Relaxed surfaces of FeGa3 (P42/mnm)

Miller indices refer to the conventional cell with roughly a = 6.2 Å, c = 6.5 Å. A slab's termination, or an adsorbate's site, needn't be the most stable one. Unless it was free, the lattice is the bulk crystal's, which may come from another functional.

A (111) slab (24 Fe and 72 Ga atoms), relaxed in r2SCAN:
96
Lattice="8.747 0 0 0 15.6608 0 0 0 25.0233" pbc="T T F"
Ga 2.156 1.416 7.214
Ga 6.591 1.416 7.214
Ga 0 2.62 7.315
Ga 4.374 9.688 7.481
Ga 2.962 6.858 8.137
Ga 5.785 6.858 8.137
Ga 1.451 14.435 8.092
Ga 7.296 14.435 8.092
Fe 0 12.593 8.211
Fe 4.374 4.908 8.269
Ga 4.374 2.401 8.421
Ga 0 10.181 8.37
Ga 2.227 11.848 8.516
Ga 6.52 11.848 8.516
Ga 2.192 4.159 8.592
Ga 6.555 4.159 8.592
Ga 4.374 13.764 8.846
Fe 3.138 0.209 8.946
Fe 5.609 0.209 8.946
Ga 0 5.937 8.877
Fe 1.105 8.065 9.068
Fe 7.642 8.065 9.068
Fe 4.374 11.38 9.331
Fe 0 3.662 9.437
Ga 2.916 9.431 9.804
Ga 5.831 9.431 9.804
Ga 1.406 1.642 9.857
Ga 7.341 1.642 9.857
Ga 0 12.921 10.499
Ga 4.374 5.18 10.55
Ga 2.299 14.619 10.716
Ga 6.448 14.619 10.716
Ga 2.063 6.833 10.788
Ga 6.684 6.833 10.788
Ga 4.374 0.859 10.934
Ga 0 8.688 11.052
Ga 1.372 4.206 11.439
Ga 7.375 4.206 11.439
Ga 3.005 12.002 11.352
Ga 5.742 12.002 11.352
Fe 4.374 9.964 11.711
Fe 0 2.149 11.779
Ga 4.374 7.645 12.181
Ga 0 15.452 12.176
Ga 2.187 1.724 12.512
Ga 6.56 1.724 12.512
Fe 2.963 5.654 12.544
Fe 5.784 5.654 12.544
Ga 2.187 9.554 12.512
Ga 6.56 9.554 12.512
Fe 1.41 13.454 12.479
Fe 7.337 13.454 12.479
Ga 4.374 3.656 12.848
Ga 0 11.463 12.842
Fe 4.374 1.299 13.244
Fe 0 9.144 13.312
Ga 3.001 14.902 13.584
Ga 5.746 14.902 13.584
Ga 1.369 7.106 13.671
Ga 7.378 7.106 13.671
Ga 4.374 10.42 13.971
Ga 0 2.588 14.089
Ga 2.311 12.275 14.235
Ga 6.436 12.275 14.235
Ga 2.074 4.489 14.308
Ga 6.673 4.489 14.308
Ga 4.374 6.187 14.524
Ga 0 13.928 14.473
Ga 2.968 1.805 15.167
Ga 5.779 1.805 15.167
Ga 1.457 9.677 15.219
Ga 7.29 9.677 15.219
Fe 4.374 15.446 15.586
Fe 0 7.728 15.693
Fe 3.268 11.043 15.956
Fe 5.479 11.043 15.956
Fe 1.236 3.238 16.078
Fe 7.511 3.238 16.078
Ga 4.374 13.171 16.146
Ga 0 5.344 16.177
Ga 2.182 14.949 16.431
Ga 6.565 14.949 16.431
Ga 2.146 7.26 16.507
Ga 6.601 7.26 16.507
Ga 0 1.047 16.602
Ga 4.374 8.927 16.654
Fe 4.374 6.514 16.812
Fe 0 14.2 16.754
Ga 2.922 4.673 16.931
Ga 5.825 4.673 16.931
Ga 1.411 12.25 16.886
Ga 7.336 12.25 16.886
Ga 0 9.42 17.543
Ga 4.374 0.827 17.708
Ga 2.218 2.031 17.81
Ga 6.529 2.031 17.81

A (111) slab (12 Fe and 36 Ga atoms), relaxed in r2SCAN with the first 16 atoms held:
48
Lattice="8.747 0 0 4.3735 7.8304 0 0 0 24.336" pbc="T T F"
Ga 7.389 4.218 10.698
Ga 10.105 4.218 10.698
Fe 8.747 2.178 10.98
Ga 4.374 7.67 11.385
Ga 2.187 1.724 11.655
Ga 6.56 1.724 11.655
Fe 5.747 5.639 11.655
Fe 11.747 5.639 11.655
Ga 4.374 3.607 11.924
Fe 4.374 1.269 12.329
Ga 7.389 7.06 12.611
Ga 10.105 7.06 12.611
Ga 8.747 2.682 13.299
Ga 6.56 4.417 13.468
Ga 10.934 4.417 13.468
Ga 4.374 6.153 13.638
Ga 5.841 6.714 7.289
Ga 11.654 6.714 7.289
Fe 4.374 4.798 7.371
Ga 4.374 2.349 7.498
Ga 6.621 4.042 7.781
Ga 10.873 4.042 7.781
Ga 8.747 5.851 8.007
Fe 3.258 0.184 8.149
Fe 5.489 0.184 8.149
Ga 1.403 1.627 8.801
Ga 7.344 1.627 8.801
Fe 8.747 3.638 8.773
Ga 4.374 5.147 9.654
Ga 6.644 6.838 9.897
Ga 10.85 6.838 9.897
Ga 4.374 0.851 10.101
Ga 2.98 1.764 14.309
Ga 5.767 1.764 14.309
Fe 8.747 7.594 14.666
Ga 8.747 5.246 15.165
Fe 7.395 3.207 15.277
Fe 10.099 3.207 15.277
Ga 8.747 1.057 15.537
Ga 6.6 7.184 15.553
Ga 10.894 7.184 15.553
Fe 4.374 6.516 15.908
Ga 2.972 4.67 16.089
Ga 5.775 4.67 16.089
Ga 4.374 0.795 16.829
Ga 2.254 2.033 17.14
Ga 6.493 2.033 17.14
Ga 8.747 3.146 17.375

A (101) slab (12 Fe and 36 Ga atoms), relaxed in r2SCAN with the first 16 atoms held:
48
Lattice="6.1851 0 0 0 8.969 0 0 0 26.5271" pbc="T T F"
Ga 2.132 3.02 11.549
Ga 0.96 7.505 11.549
Ga 3.093 0.438 12.035
Ga 0 4.923 12.035
Ga 5.225 2.341 12.521
Ga 4.053 6.826 12.521
Fe 0.971 3.46 13.571
Fe 2.121 7.945 13.571
Ga 0.96 1.017 13.912
Ga 2.132 5.501 13.912
Ga 3.093 2.79 14.275
Ga 0 7.275 14.275
Ga 4.053 0.079 14.637
Ga 5.225 4.564 14.637
Fe 5.214 2.12 14.978
Fe 4.064 6.605 14.978
Ga 1.378 2.238 7.043
Ga 1.715 6.723 7.043
Ga 5.994 0.284 7.474
Ga 3.283 4.769 7.474
Ga 4.135 1.984 8.071
Ga 5.142 6.469 8.071
Fe 2.196 3.234 9.007
Fe 0.897 7.718 9.007
Ga 2.149 0.753 9.421
Ga 0.944 5.237 9.421
Ga 0.012 2.589 9.686
Ga 3.081 7.073 9.686
Ga 4.069 4.357 10.186
Ga 5.209 8.841 10.186
Fe 4.053 1.926 10.525
Fe 5.225 6.411 10.525
Ga 0.967 3.311 16.084
Ga 2.126 7.795 16.084
Ga 0.048 0.74 16.582
Ga 3.045 5.224 16.582
Ga 4.109 2.615 16.919
Ga 5.169 7.099 16.919
Fe 2.216 3.734 18.155
Fe 0.876 8.219 18.155
Ga 2.069 1.283 18.677
Ga 1.024 5.768 18.677
Ga 0.045 3.236 18.981
Ga 3.048 7.72 18.981
Fe 3.933 2.786 19.151
Fe 5.345 7.27 19.151
Ga 5.103 0.685 19.413
Ga 4.175 5.17 19.413

A (212) slab (20 Fe and 60 Ga atoms), relaxed in r2SCAN with the first 24 atoms held:
80
Lattice="8.969 0 0 -4.2653 13.1561 0 0 0 24.6689" pbc="T T F"
Ga 3.02 6.695 10.498
Ga 0.797 0.159 10.613
Fe 6.386 3.44 10.559
Ga 0.438 5.958 11.282
Ga 2.79 12.536 11.282
Ga 0.079 11.756 11.95
Fe 3.46 8.475 12.004
Ga 6.826 5.22 12.065
Ga 7.505 1.982 12.205
Ga 4.923 3.05 12.334
Ga 1.017 8.601 12.32
Ga -1.694 9.628 12.334
Ga 4.564 10.655 12.349
Fe -2.364 11.862 12.274
Fe -1.024 7.394 12.395
Ga 2.341 4.118 12.464
Ga 3.02 0.88 12.604
Ga 5.501 7.5 12.719
Fe 2.12 10.781 12.665
Ga 0.438 0.142 13.387
Ga 2.79 6.72 13.387
Fe 3.46 2.66 14.109
Ga 0.079 5.941 14.055
Ga 2.56 12.561 14.171
Ga -2.086 10.988 7.236
Ga 2.46 8.085 7.743
Ga 2 3.886 7.785
Ga 5.071 6.905 7.816
Ga 4.318 10.068 7.825
Ga -0.047 9.218 7.867
Fe -1.515 7.283 8.01
Ga 2.322 0.178 8.08
Ga 0.407 1.791 8.072
Fe 2.025 10.379 8.087
Ga 7.048 2.744 8.284
Fe 3.02 5.913 8.276
Ga 0.647 6.18 8.442
Fe -2.574 9.084 8.478
Ga 3.027 12.456 8.525
Ga 6.955 5.179 8.948
Ga 0.399 11.825 8.967
Ga 4.373 4.428 9.634
Fe 7.761 1.111 9.874
Ga -2.152 10.978 10
Ga 5.303 1.292 10.084
Ga 2.632 2.309 10.189
Fe 1.886 4.529 10.197
Ga -1.44 7.799 10.212
Ga 4.846 8.763 10.195
Fe 3.245 0.041 10.253
Ga 2.337 9.929 10.341
Ga -0.133 3.351 10.355
Ga 3.214 9.343 14.334
Ga 1.014 2.768 14.393
Ga 0.676 10.51 14.437
Fe 7.951 1.563 14.457
Ga 7.246 3.819 14.52
Ga 4.579 4.849 14.538
Fe 6.613 6.103 14.465
Ga -1.979 11.458 14.453
Ga 5.511 1.655 14.733
Ga -1.247 8.299 14.782
Fe 2.112 4.954 14.877
Ga 2.763 0.895 15.601
Ga 5.161 7.479 15.731
Fe -0.871 10.241 16.131
Ga 2.536 6.814 16.18
Ga -4.167 13.142 16.205
Ga 3.271 3.422 16.443
Fe 6.623 0.316 16.465
Ga -1.303 6.045 16.56
Fe 3.489 8.907 16.59
Ga 0.602 4.391 16.695
Fe -2.009 12.026 16.665
Ga 7.943 2.339 16.783
Ga 1.101 9.136 16.772
Ga 5.589 10.041 16.784
Ga 3.013 11.222 16.874
Ga 0.386 12.249 16.882
Ga 5.101 1.865 17.388

A (112) slab (32 Fe and 96 Ga atoms), relaxed in r2SCAN:
128
Lattice="8.747 0 0 0 21.7897 0 0 0 24.5694" pbc="T T F"
Fe 3.299 20.268 7.284
Fe 5.448 20.268 7.284
Ga 4.374 0.641 7.416
Ga 0 6.635 7.805
Ga 0 17.255 7.751
Fe 4.374 2.946 7.921
Ga 2.112 2.144 8.027
Ga 6.635 2.144 8.027
Ga 4.374 11.468 8.008
Ga 2.078 12.956 7.997
Ga 6.669 12.956 7.997
Fe 4.374 13.738 7.973
Ga 2.294 18.345 8.15
Ga 6.453 18.345 8.15
Ga 2.973 4.738 8.398
Ga 5.774 4.738 8.398
Ga 2.299 7.734 8.442
Ga 6.448 7.734 8.442
Ga 1.423 21.306 8.413
Ga 7.324 21.306 8.413
Ga 1.342 10.254 8.475
Ga 7.405 10.254 8.475
Ga 2.981 15.535 8.451
Ga 5.766 15.535 8.451
Fe 0 1.466 8.824
Fe 0 12.26 8.828
Ga 0 3.88 8.992
Ga 4.374 9.215 8.992
Ga 0 14.67 9.067
Ga 4.374 20.037 9.298
Fe 1.39 5.857 9.65
Fe 7.357 5.857 9.65
Fe 1.378 16.68 9.658
Fe 7.369 16.68 9.658
Ga 0 18.719 10.126
Ga 4.374 2.487 10.2
Ga 0 7.84 10.296
Ga 4.374 13.39 10.28
Fe 0 21.059 10.48
Fe 0 10.173 10.565
Ga 1.392 1.324 10.793
Ga 7.355 1.324 10.793
Ga 1.395 12.204 10.832
Ga 7.352 12.204 10.832
Ga 2.133 4.035 10.97
Ga 6.614 4.035 10.97
Ga 2.213 9.548 10.996
Ga 6.534 9.548 10.996
Ga 2.119 14.904 11.027
Ga 6.628 14.904 11.027
Ga 2.994 17.74 11.02
Ga 5.753 17.74 11.02
Ga 2.175 20.407 10.988
Ga 6.572 20.407 10.988
Ga 3.015 6.836 11.067
Ga 5.732 6.836 11.067
Fe 4.374 8.842 11.459
Fe 4.374 19.746 11.536
Ga 0 5.573 11.676
Ga 0 16.491 11.72
Ga 4.374 0.306 11.879
Ga 4.374 11.186 11.881
Fe 2.995 2.307 12.258
Fe 5.752 2.307 12.258
Fe 2.995 13.182 12.312
Fe 5.752 13.182 12.312
Ga 4.374 4.303 12.689
Ga 4.374 15.183 12.69
Ga 0 20.787 12.85
Ga 0 9.916 12.893
Fe 4.374 17.532 13.033
Fe 4.374 6.647 13.11
Ga 2.119 0.585 13.542
Ga 6.628 0.585 13.542
Ga 3.015 8.653 13.503
Ga 5.732 8.653 13.503
Ga 2.994 19.539 13.549
Ga 5.753 19.539 13.549
Ga 2.213 5.941 13.573
Ga 6.534 5.941 13.573
Ga 2.133 11.454 13.599
Ga 6.614 11.454 13.599
Ga 2.175 16.872 13.582
Ga 6.572 16.872 13.582
Ga 1.395 3.285 13.737
Ga 7.352 3.285 13.737
Ga 1.392 14.165 13.776
Ga 7.355 14.165 13.776
Fe 0 5.316 14.004
Fe 0 16.219 14.089
Ga 4.374 2.099 14.289
Ga 0 7.649 14.273
Ga 4.374 13.002 14.369
Ga 0 18.56 14.443
Fe 1.39 9.632 14.92
Fe 7.357 9.632 14.92
Fe 1.378 20.598 14.911
Fe 7.369 20.598 14.911
Ga 4.374 17.241 15.271
Ga 0 0.819 15.503
Ga 4.374 6.274 15.578
Ga 0 11.609 15.577
Fe 0 3.229 15.742
Fe 0 14.023 15.746
Ga 1.342 5.235 16.094
Ga 7.405 5.235 16.094
Ga 2.299 7.755 16.127
Ga 6.448 7.755 16.127
Ga 2.981 21.744 16.119
Ga 5.766 21.744 16.119
Ga 2.973 10.751 16.172
Ga 5.774 10.751 16.172
Ga 1.423 15.973 16.157
Ga 7.324 15.973 16.157
Ga 2.294 18.934 16.42
Ga 6.453 18.934 16.42
Ga 2.112 13.345 16.542
Ga 6.635 13.345 16.542
Fe 4.374 1.751 16.597
Ga 2.078 2.533 16.573
Ga 6.669 2.533 16.573
Ga 4.374 4.021 16.562
Fe 4.374 12.543 16.649
Ga 0 8.854 16.765
Ga 0 20.024 16.819
Ga 4.374 14.848 17.153
Fe 3.299 17.011 17.285
Fe 5.448 17.011 17.285
